Relaxed surfaces of BAs (F-43m)

Miller indices refer to the conventional cell with roughly a = 4.8 Å. A slab's termination, or an adsorbate's site, needn't be the most stable one. Unless it was free, the lattice is the bulk crystal's, which may come from another functional.

A (110) slab (5 As and 5 B atoms), relaxed in r2SCAN:
10
Lattice="3.3827 0 0 0 4.7839 0 0 0 20.6454" pbc="T T F"
As 1.691 1.212 6.768
B 0 0.218 7.31
B 1.691 2.318 8.614
As 0 3.492 8.623
As 1.691 1.131 10.323
B 0 4.721 10.323
B 1.691 2.318 12.031
As 0 3.492 12.022
B 0 0.218 13.336
As 1.691 1.212 13.878

A (110) slab with H added as an adsorbate (10 As, 10 B and 1 H atoms, net moment 1 μB), relaxed in r2SCAN with the first 12 atoms held:
21
Lattice="3.3827 4.7839 0 -3.3827 4.7839 0 0 0 20.6454" pbc="T T F"
As -1.691 5.996 5.518
As 1.691 5.996 5.518
B 0 0.218 6.06
B 0 5.002 6.06
As 0 3.492 7.373
B -1.691 7.102 7.364
B 1.691 7.102 7.364
As 0 8.276 7.373
B 0 4.721 9.073
As -1.691 5.914 9.073
As 1.691 5.914 9.073
B 0 9.505 9.073
As -0.006 3.482 10.775
B -1.681 7.124 10.771
B 1.659 7.089 10.797
As 0.01 8.321 10.763
B 0.069 4.996 12.119
As -1.707 5.855 12.397
B 3.321 4.724 12.46
As 1.706 6.011 12.645
H -0.003 8.784 13.413

A (110) slab with H added as an adsorbate (10 As, 10 B and 1 H atoms, net moment 1 μB), relaxed in r2SCAN with the first 12 atoms held:
21
Lattice="3.3827 4.7839 0 -3.3827 4.7839 0 0 0 20.6454" pbc="T T F"
As -1.691 5.996 5.518
As 1.691 5.996 5.518
B 0 0.218 6.06
B 0 5.002 6.06
As 0 3.492 7.373
B -1.691 7.102 7.364
B 1.691 7.102 7.364
As 0 8.276 7.373
B 0 4.721 9.073
As -1.691 5.914 9.073
As 1.691 5.914 9.073
B 0 9.505 9.073
B -1.69 7.138 10.748
As -0.002 3.512 10.784
B 1.69 7.093 10.799
As 0.003 8.299 10.784
B -0.071 0.132 12.218
B 0.072 4.923 12.209
As -1.692 5.868 12.411
As 1.692 5.99 12.707
H -1.683 6.777 13.608

A (110) slab (10 As and 10 B atoms), relaxed in r2SCAN with the first 12 atoms held:
20
Lattice="3.3827 4.7839 0 -3.3827 4.7839 0 0 0 20.6454" pbc="T T F"
As -1.691 5.996 5.518
As 1.691 5.996 5.518
B 0 0.218 6.06
B 0 5.002 6.06
As 0 3.492 7.373
B -1.691 7.102 7.364
B 1.691 7.102 7.364
As 0 8.276 7.373
B 0 4.721 9.073
As -1.691 5.914 9.073
As 1.691 5.914 9.073
B 0 9.505 9.073
As 0 3.494 10.774
B -1.692 7.102 10.782
B 1.691 7.102 10.783
As -0.001 8.277 10.773
B -0.001 0.219 12.088
B -0.001 5.003 12.088
As -1.693 5.998 12.63
As 1.691 5.999 12.632
